Relaxed surfaces of GdCaBi11Sr11Cu12S36 (Pm)

Miller indices refer to the conventional cell with roughly a = 10.6 Å, b = 11.9 Å, c = 12.9 Å, beta = 89.8°. A slab's termination, or an adsorbate's site, needn't be the most stable one. Unless it was free, the lattice is the bulk crystal's, which may come from another functional.

A (011) slab (22 Bi, 2 Ca, 24 Cu, 2 Gd, 72 S and 22 Sr atoms, net moment 14 μB), relaxed in r2SCAN with the first 70 atoms held:
144
Lattice="10.6142 0 0 -0.0257 17.5268 0 0 0 32.3659" pbc="T T F"
S 6.448 7.192 11.923
S 9.57 15.928 11.947
S 10.201 7.047 12.057
S 5.784 15.717 12.144
S 8.055 3.724 12.438
S 7.88 12.468 12.438
Sr 7.524 0.728 12.517
Sr 8.387 9.503 12.467
Cu 8.193 6.05 12.983
Cu 7.781 14.795 13.001
Cu 2.852 5.514 13.481
Cu 2.473 14.245 13.511
S 2.724 7.854 13.917
Sr 3.09 2.032 14.023
Sr 2.272 10.823 13.972
S 2.56 16.581 14.076
S 4.81 4.546 14.381
S 0.495 13.292 14.397
S 1.102 4.364 14.55
Bi 5.543 7.286 14.543
S 4.223 13.105 14.571
Bi 10.396 16.035 14.567
S 9.553 1.129 14.817
Bi 0.241 6.979 14.826
S 6.402 9.909 14.824
Bi 5.07 15.755 14.911
S 5.829 0.928 15.001
S 10.12 9.726 15.007
S 8.055 6.423 15.343
Sr 7.532 3.423 15.424
Sr 8.372 12.21 15.402
S 7.88 15.185 15.362
Cu 7.79 0.015 15.926
Cu 8.154 8.765 15.897
Cu 2.854 8.227 16.44
Cu 2.462 17.01 16.468
S 2.545 1.79 16.941
Sr 3.09 4.718 16.914
S 2.752 10.551 16.943
Sr 2.272 13.534 16.89
S 4.805 7.248 17.287
S 0.551 16.01 17.442
Bi 10.424 1.241 17.451
S 1.118 7.055 17.452
Bi 5.538 9.999 17.456
S 4.128 15.837 17.588
Bi 0.218 9.691 17.742
S 6.402 12.618 17.74
Ca 5.141 0.919 17.751
S 9.553 3.86 17.756
S 5.829 3.662 17.943
S 10.12 12.422 17.908
S 7.868 0.364 18.266
Sr 7.524 6.124 18.325
S 8.056 9.114 18.279
Sr 8.387 14.938 18.317
Cu 7.79 2.672 18.786
Cu 8.154 11.464 18.801
Cu 2.487 2.093 19.277
Cu 2.854 10.883 19.298
Sr 3.081 7.44 19.834
Gd 2.257 16.286 19.757
S 2.586 4.446 19.88
S 2.724 13.371 19.855
S 0.577 1.048 20.202
S 4.805 9.966 20.212
S 4.154 0.889 20.364
Bi 10.422 3.916 20.389
S 1.118 9.787 20.393
Bi 5.543 12.705 20.376
S 2.944 2.528 7.929
S 2.584 11.285 8.064
Cu 2.942 0.27 8.154
Cu 2.348 9.09 8.213
Sr 2.305 5.424 8.31
Sr 3.132 14.115 8.321
S 4.869 16.618 8.466
S 0.527 7.83 8.674
S 1.212 16.433 8.685
Bi 5.703 1.693 8.784
Bi 10.359 10.49 8.807
S 4.023 7.733 8.907
Bi 0.409 1.382 8.98
S 6.443 4.545 8.991
S 9.558 13.342 9.007
S 10.203 4.316 9.142
Ca 5.062 10.25 9.067
S 5.777 12.986 9.183
Cu 8.217 3.185 9.437
S 7.815 9.684 9.449
Cu 7.822 11.954 9.402
S 8.182 0.898 9.548
Sr 8.45 6.721 9.543
Sr 7.429 15.419 9.582
Cu 2.842 2.376 10.191
Cu 2.451 11.44 10.392
Gd 2.287 8.056 11.046
Sr 3.097 16.7 11.123
S 2.699 5.248 11.152
S 2.576 13.778 11.157
S 4.863 1.793 11.263
S 0.478 10.447 11.305
S 1.139 1.602 11.5
Bi 5.662 4.624 11.543
S 4.087 10.311 11.633
Bi 10.299 13.358 11.572
Bi 0.207 4.327 11.8
Bi 5.101 12.911 11.867
Bi 4.972 3.482 20.67
Bi 0.362 12.344 20.737
S 9.57 6.57 20.775
S 6.453 15.384 20.78
S 5.77 6.354 20.975
S 10.243 15.207 20.954
S 8.052 11.907 21.143
Sr 8.441 0.195 21.182
S 7.912 3.126 21.156
Sr 7.513 8.933 21.209
Cu 7.811 5.43 21.892
Cu 8.179 14.197 21.869
S 2.828 16.013 22.536
Sr 2.212 1.484 22.739
Cu 2.891 13.722 22.7
S 2.457 7.252 22.786
Sr 3.195 10.225 22.79
Cu 2.471 4.975 22.883
S 0.468 3.86 23.097
S 4.894 12.656 23.088
S 4.251 3.632 23.313
Bi 10.365 6.796 23.265
S 1.137 12.388 23.289
Bi 5.742 15.517 23.283
Bi 0.377 15.234 23.446
Bi 5.085 6.335 23.497
S 6.549 0.491 23.631
S 9.45 9.235 23.6
S 5.794 9.057 23.835
S 10.232 0.295 23.863
Sr 8.466 2.761 23.99
Sr 7.508 11.509 23.977
Cu 7.738 7.879 24.145
Cu 8.247 16.676 24.143
S 7.726 5.624 24.237
S 8.212 14.409 24.202

A (011) slab (22 Bi, 2 Ca, 24 Cu, 2 Gd, 72 S and 22 Sr atoms, net moment 14 μB), relaxed in r2SCAN with the first 72 atoms held:
144
Lattice="10.6142 0 0 -0.0257 17.5268 0 0 0 32.4042" pbc="T T F"
S 9.553 1.129 11.98
Bi 0.241 6.979 11.989
S 6.402 9.909 11.987
Bi 5.07 15.755 12.074
S 5.829 0.928 12.164
S 10.12 9.726 12.17
S 8.055 6.423 12.506
S 7.88 15.185 12.525
Sr 7.532 3.423 12.587
Sr 8.372 12.21 12.565
Cu 7.79 0.015 13.089
Cu 8.154 8.765 13.06
Cu 2.854 8.227 13.603
Cu 2.462 17.01 13.631
S 2.545 1.79 14.105
Sr 3.09 4.718 14.077
S 2.752 10.551 14.106
Sr 2.272 13.534 14.053
S 4.805 7.248 14.45
Bi 10.424 1.241 14.614
S 1.118 7.055 14.615
Bi 5.538 9.999 14.619
S 0.551 16.01 14.605
S 4.128 15.837 14.751
Ca 5.141 0.919 14.914
S 9.553 3.86 14.919
Bi 0.218 9.691 14.905
S 6.402 12.618 14.903
S 5.829 3.662 15.106
S 10.12 12.422 15.071
S 7.868 0.364 15.429
S 8.056 9.114 15.442
Sr 7.524 6.124 15.489
Sr 8.387 14.938 15.48
Cu 7.79 2.672 15.949
Cu 8.154 11.464 15.964
Cu 2.487 2.093 16.44
Cu 2.854 10.883 16.461
Gd 2.257 16.286 16.92
S 2.586 4.446 17.043
Sr 3.081 7.44 16.997
S 2.724 13.371 17.018
S 0.577 1.048 17.365
S 4.805 9.966 17.375
S 4.154 0.889 17.527
Bi 5.543 12.705 17.539
Bi 10.422 3.916 17.552
S 1.118 9.787 17.556
Bi 5.096 3.553 17.806
Bi 0.241 12.4 17.824
S 6.448 15.312 17.825
S 9.596 6.521 17.85
S 5.81 6.31 18.046
S 10.201 15.167 17.96
S 7.906 3.061 18.34
S 8.055 11.844 18.341
Sr 8.413 0.097 18.37
Sr 7.524 8.848 18.42
Cu 7.807 5.388 18.903
Cu 8.193 14.17 18.886
Cu 2.499 4.838 19.414
Cu 2.852 13.634 19.384
S 2.724 15.974 19.82
Sr 2.297 1.416 19.875
Sr 3.09 10.152 19.926
S 2.586 7.174 19.979
S 0.521 3.885 20.299
S 4.81 12.666 20.283
Bi 5.543 15.406 20.446
S 4.249 3.698 20.474
Bi 10.422 6.628 20.47
S 1.102 12.484 20.453
S 2.9 5.473 8.078
S 2.495 13.934 8.123
Cu 2.982 3.163 8.219
Cu 2.382 11.66 8.201
Sr 3.133 16.887 8.401
S 4.875 1.872 8.491
S 0.491 10.432 8.509
Gd 2.153 8.157 8.611
S 1.301 1.721 8.691
S 4.031 10.222 8.714
Bi 5.713 4.492 8.858
Bi 10.247 13.227 8.902
Bi 0.376 4.14 9.045
S 6.504 7.262 9.079
Bi 4.878 12.911 9.087
S 9.552 16.015 9.117
S 10.276 7.062 9.215
S 5.731 15.678 9.306
Cu 8.269 5.922 9.545
Cu 7.789 14.648 9.541
S 8.2 3.641 9.601
Sr 8.486 9.416 9.626
S 7.803 12.371 9.572
Sr 7.431 0.634 9.653
Cu 2.89 5.464 10.405
Cu 2.467 14.197 10.485
Sr 3.125 1.937 11.201
S 2.723 7.784 11.184
Sr 2.211 10.746 11.214
S 2.576 16.494 11.226
S 4.871 4.509 11.319
S 0.456 13.239 11.348
S 1.134 4.315 11.524
S 4.219 13 11.583
Bi 5.708 7.338 11.668
Bi 10.267 16.107 11.716
S 6.451 0.563 20.811
S 9.566 9.318 20.834
Bi 5.009 6.396 20.925
S 5.821 9.085 20.892
Bi 0.374 15.058 20.892
S 10.199 0.364 21.085
S 7.911 5.842 21.217
S 8.051 14.609 21.204
Sr 8.419 2.911 21.308
Sr 7.495 11.607 21.328
Cu 7.77 8.271 21.977
Cu 8.152 16.938 21.966
Sr 2.25 4.233 22.849
S 2.856 1.207 22.856
S 2.473 9.969 22.894
Sr 3.242 12.884 22.927
Cu 2.375 7.713 22.996
Cu 2.895 16.467 22.97
S 4.894 15.368 23.12
S 0.437 6.542 23.164
Bi 10.381 9.544 23.33
Bi 5.762 0.699 23.351
S 4.212 6.438 23.445
S 1.174 15.063 23.376
Bi 0.377 0.491 23.576
Ca 5.093 9.133 23.591
S 6.545 3.2 23.723
S 9.47 11.981 23.677
S 10.214 3.024 23.942
S 5.817 11.784 23.95
Sr 8.408 5.56 24.066
Sr 7.486 14.192 24.071
Cu 7.777 10.613 24.236
Cu 8.268 1.855 24.256
S 7.667 8.369 24.29
S 8.147 17.114 24.307

A (11-1) slab (22 Bi, 2 Ca, 24 Cu, 2 Gd, 72 S and 22 Sr atoms, net moment 14 μB), relaxed in r2SCAN with the first 78 atoms held:
144
Lattice="15.9679 0 0 -7.0725 15.1017 0 0 0 31.7763" pbc="T T F"
S 5.213 7.592 12.214
Bi 2.603 13.2 12.273
S -0.229 7.424 12.427
S 0.594 11.184 12.543
Bi -2.203 5.409 12.772
S -4.851 10.987 12.859
S 11.682 3.613 13.128
S 6.264 3.869 13.081
Cu -0.733 13.04 13.149
Sr -2.039 9.793 13.346
Sr 1.459 2.285 13.386
Cu 10.522 5.624 13.416
S 7.221 12.521 13.509
S 2.627 5.059 13.648
Bi -3.959 13.505 13.601
S 0.692 14.9 13.645
Bi 7.271 6.465 13.685
S 12.095 7.396 13.747
Cu 8.691 14.332 13.837
Sr 8.919 2.56 13.941
Sr 5.385 10.205 13.88
S 14.639 1.257 14.029
Cu 4.017 6.938 14.099
S 4.127 0.991 14.184
S 8.18 8.967 14.442
Ca 5.495 14.553 14.533
S 2.754 8.822 14.684
S 3.537 12.524 14.824
Bi 0.775 6.796 15.021
S -1.922 12.428 15.1
S -1.286 4.972 15.353
S 9.187 5.256 15.408
Cu 2.277 14.419 15.418
Sr 4.434 3.678 15.637
Cu -2.445 6.997 15.645
Sr 0.95 11.193 15.607
S -5.815 13.969 15.746
S 10.755 1.167 15.867
Bi 10.233 7.852 15.925
Bi -0.983 14.899 15.853
S 5.673 6.395 15.965
S -0.899 8.813 15.984
Cu 2.812 0.663 16.125
Sr 8.333 11.586 16.11
Sr 11.867 3.941 16.171
S 1.649 2.674 16.417
Cu 7.016 8.32 16.381
S 7.139 2.51 16.482
Bi 15.52 0.835 16.695
S -4.842 10.361 16.687
S 5.715 10.213 16.928
S 6.538 13.929 17.094
Bi 3.746 8.194 17.272
S 1.064 13.757 17.334
Cu 12.265 0.683 17.624
S 1.687 6.365 17.603
S 12.218 6.657 17.585
Gd 7.413 5.007 17.908
Cu 0.517 8.384 17.886
Sr 3.906 12.588 17.851
S 4.252 0.27 18.011
Bi 9.056 1.154 18.12
S 13.695 2.576 18.131
S 8.53 7.733 18.126
Bi -2.744 9.235 18.163
S 2.077 10.183 18.249
Cu 5.844 2.063 18.412
Sr -1.109 5.344 18.41
Sr -4.647 12.974 18.364
S 9.954 3.828 18.612
S 4.753 4.106 18.63
Cu 10.014 9.747 18.636
Bi 2.62 2.272 19.015
S -1.843 11.766 18.957
S 8.683 11.598 19.169
S 0.611 0.256 19.286
Bi 6.71 9.583 19.514
S 11.134 0.059 19.601
S -0.737 5.121 7.69
Bi 0.96 3.898 9.078
Cu 13.599 4.433 9.054
S 1.28 9.709 9.076
Sr 10.517 0.558 9.398
S 12.736 2.395 9.38
Sr -0.689 7.49 9.436
S 1.682 13.484 9.583
Cu 2.614 11.415 9.728
S 7.087 13.852 9.795
S 2.116 6.066 9.851
Bi -0.334 11.506 10.056
S 12.707 6.168 10.269
S -2.473 9.776 10.273
Bi 10.898 4.069 10.641
S 8.651 2.333 10.714
S 3.349 2.479 10.852
S 4.29 11.278 11.232
Cu 5.368 13.268 11.153
Gd 14.159 1.007 11.314
Sr 11.021 8.433 11.278
Cu -3.375 11.609 11.283
S -0.333 3.552 11.386
Bi 8.708 12.556 11.359
S -2.257 13.546 11.405
Cu 7.927 4.282 11.523
Bi 4.174 4.787 11.464
S 9.103 6.197 11.568
Sr 2.504 8.783 11.62
Sr 5.865 1.15 11.698
S -6.079 14.772 11.799
Cu 1.116 5.588 11.909
S 11.635 0.13 12.036
S 4.778 7.623 19.758
Cu -0.746 2.063 19.87
S -0.714 8.029 19.881
Sr 10.446 6.467 20.086
Sr 6.784 13.98 20.117
Cu 8.4 3.266 20.192
S 7.219 1.401 20.267
Bi 12.177 2.83 20.335
S 11.507 9.165 20.343
S 0.623 3.949 20.372
Bi 0.602 10.141 20.483
Cu -3.352 11.106 20.461
S 5.013 11.515 20.482
Sr -1.789 14.33 20.518
Sr 2.242 6.428 20.68
Cu 3.914 9.548 20.728
S 7.652 5.29 20.799
S 12.973 5.154 20.918
Ca 5.499 3.463 21.21
S 3.61 1.492 21.486
S -4.248 12.949 21.467
Bi 9.602 11.262 21.676
S 14.097 1.543 21.9
Cu 6.651 11.36 22.026
S 2.187 9.011 22.075
S 7.57 9.275 22.148
Sr 1.103 0.149 22.267
Sr 5.898 7.004 22.384
Bi -0.622 3.684 22.704
S 3.894 5.102 22.697
S 8.003 13.048 22.675
Cu 2.759 3.207 22.809
S 1.061 2.454 24.06

A (111) slab (22 Bi, 2 Ca, 24 Cu, 2 Gd, 72 S and 22 Sr atoms, net moment 14 μB), relaxed in r2SCAN with the first 84 atoms held:
144
Lattice="15.9679 0 0 7.0383 15.0815 0 0 0 31.8234" pbc="T T F"
Cu 10.505 10.117 11.914
S 14.046 0.736 12
S 3.537 1.026 11.963
S 14.665 8.093 12.199
Bi 12.009 2.558 12.293
S 9.17 8.171 12.477
S 9.937 4.667 12.635
Bi 7.254 10.253 12.787
S 4.736 4.775 12.891
Cu 8.691 2.718 13.137
S 15.721 11.808 13.081
S 21.164 12.072 13.135
Gd 7.395 5.824 13.374
Cu 19.968 10.095 13.395
Sr 10.944 13.429 13.375
Ca 5.495 2.195 13.647
S 16.66 3.145 13.559
S 12.078 10.614 13.647
S 10.153 0.849 13.667
S 5.656 8.183 13.745
Bi 16.726 9.206 13.68
Cu 2.277 1.343 13.923
Sr 14.842 5.527 13.9
Sr 18.359 13.144 13.95
Cu 13.506 8.739 14.14
S 8.102 14.415 14.19
S 13.576 14.707 14.236
Bi 14.985 1.17 14.547
S 17.638 6.705 14.451
S 12.201 6.852 14.705
S 13.022 3.196 14.867
S 7.567 3.454 15.036
Bi 10.216 8.871 15.03
S 18.705 10.415 15.341
Cu 11.708 1.314 15.442
S 8.163 10.696 15.362
Sr 13.912 12.046 15.611
Sr 10.354 4.489 15.667
Cu 6.999 8.673 15.652
S 3.683 1.77 15.778
Bi 8.448 0.882 15.852
S 8.513 6.85 15.909
Bi 3.728 7.82 15.939
S 15.052 9.249 15.916
S 20.186 14.533 15.936
Cu 12.231 15.064 16.132
Sr 17.815 4.116 16.161
Sr 21.336 11.754 16.218
Cu 16.468 7.356 16.384
S 11.099 13.017 16.46
S 16.545 13.387 16.495
S 4.609 5.314 16.738
Bi 9.022 14.831 16.776
S 15.159 5.471 16.946
S 16.034 1.821 17.254
Bi 13.207 7.489 17.268
S 10.545 1.953 17.372
S 5.698 9.031 17.59
S 11.108 9.313 17.614
Cu 21.778 14.977 17.719
Sr 13.33 3.1 17.921
Cu 9.997 7.296 17.938
Sr 16.901 10.652 17.875
S 6.622 0.377 18.052
S 7.204 13.122 18.123
Bi 6.693 6.437 18.185
S 18.028 7.838 18.155
Bi 18.554 14.531 18.176
S 11.522 5.497 18.264
Sr 4.794 2.741 18.394
Cu 15.218 13.677 18.425
Sr 8.316 10.378 18.451
Cu 3.449 5.958 18.666
S 19.488 11.948 18.714
S 14.029 11.658 18.751
S 7.609 3.933 18.95
Bi 11.992 13.481 19.044
S 2.115 4.012 19.229
S 2.881 0.507 19.387
Bi 16.167 6.094 19.538
S 13.648 0.616 19.643
S 8.666 7.648 19.832
S 14.108 7.913 19.887
Cu 8.674 13.641 19.889
S 8.699 10.649 7.733
S 10.744 5.995 9.099
Cu 7.024 11.383 9.067
Bi 10.462 11.757 9.111
Sr 13.86 1.026 9.164
S 22.018 13.408 9.195
Sr 8.771 8.264 9.468
S 11.267 2.18 9.643
S 16.621 2.124 9.719
Cu 12.068 4.301 9.753
S 11.58 9.562 9.886
Bi 9.148 4.169 10.122
S 6.234 9.584 10.276
S 7.099 5.969 10.516
Bi 20.293 11.919 10.59
S 12.803 13.202 10.893
S 18.152 13.448 10.89
Sr 7.805 14.63 11.247
Cu 6.179 4.047 11.328
S 13.726 4.462 11.308
Sr 4.531 7.345 11.262
S 7.27 2.14 11.366
Bi 2.357 3.188 11.404
S 9.181 12.017 11.433
Cu 15.361 2.78 11.544
Bi 13.651 10.887 11.492
Cu 17.451 11.43 11.531
Sr 11.95 6.953 11.636
S 18.526 9.469 11.606
Sr 15.301 14.556 11.73
Gd 16.258 1.695 20.124
Sr 20.01 9.303 20.124
S 16.711 14.275 20.225
Cu 12.877 5.899 20.297
Cu 17.794 12.313 20.296
Ca 21.5 13.066 20.304
S 14.482 4.078 20.429
Bi 9.9 5.481 20.435
S 4.969 6.481 20.374
S 10.059 11.769 20.36
Cu 6.11 4.553 20.503
Sr 7.655 1.288 20.569
Sr 11.484 9.183 20.591
S 6.464 10.629 20.928
S 17.063 10.304 20.955
Bi 14.946 11.852 21.278
S 5.171 2.751 21.532
S 12.996 14.161 21.527
Bi 3.085 4.427 21.675
S 7.486 14.38 21.805
Cu 16.054 4.289 22.013
S 11.595 6.568 22.107
S 16.843 6.388 22.23
Sr 3.425 0.338 22.359
S 1.416 2.568 22.528
Bi 8.524 12.066 22.521
Sr 14.352 7.734 22.704
S 13.206 10.4 22.663
Cu 12.15 12.386 22.761
S 10.394 13.04 23.999
